Relaxed surfaces of Ti3GaC2 (P63/mmc)

Miller indices refer to the conventional cell with roughly a = 3.1 Å, c = 18.1 Å. A slab's termination, or an adsorbate's site, needn't be the most stable one. Unless it was free, the lattice is the bulk crystal's, which may come from another functional.

A (0001) slab with Ga beyond the crystal's formula (C4Ga3Ti6), relaxed in r2SCAN:
13
Lattice="3.0784 0 0 -1.5392 2.6659 0 0 0 32.9496" pbc="T T F"
Ga 0 0 7.39
Ti 1.539 0.889 9.543
C 0 1.777 10.627
Ti 0 0 11.91
C 1.539 0.889 13.209
Ti 0 1.777 14.276
Ga 0 0 16.475
Ti 0 1.777 18.674
C 1.539 0.889 19.741
Ti 0 0 21.04
C 0 1.777 22.322
Ti 1.539 0.889 23.407
Ga 0 0 25.56

A (0001) slab with Ti beyond the crystal's formula (C4Ga2Ti7), relaxed in r2SCAN:
13
Lattice="3.0784 0 0 -1.5392 2.6659 0 0 0 32.9496" pbc="T T F"
Ti 0 0 7.455
C 0 1.777 8.562
Ti 1.539 0.889 9.729
Ga 0 0 11.909
Ti 1.539 0.889 14.115
C 0 1.777 15.181
Ti 0 0 16.475
C 1.539 0.889 17.769
Ti 0 1.777 18.835
Ga 0 0 21.041
Ti 0 1.777 23.22
C 1.539 0.889 24.387
Ti 0 0 25.495

A (0001) slab with C2Ti3 beyond the crystal's formula (C6Ga2Ti9), relaxed in r2SCAN:
17
Lattice="3.0784 0 0 -1.5392 2.6659 0 0 0 37.6782" pbc="T T F"
Ti 1.539 0.889 7.375
C 0 1.777 8.389
Ti 0 0 9.721
C 1.539 0.889 11.002
Ti 0 1.777 12.07
Ga 0 0 14.275
Ti 0 1.777 16.476
C 1.539 0.889 17.546
Ti 0 0 18.839
C 0 1.777 20.132
Ti 1.539 0.889 21.202
Ga 0 0 23.403
Ti 1.539 0.889 25.608
C 0 1.777 26.676
Ti 0 0 27.957
C 1.539 0.889 29.289
Ti 0 1.777 30.303
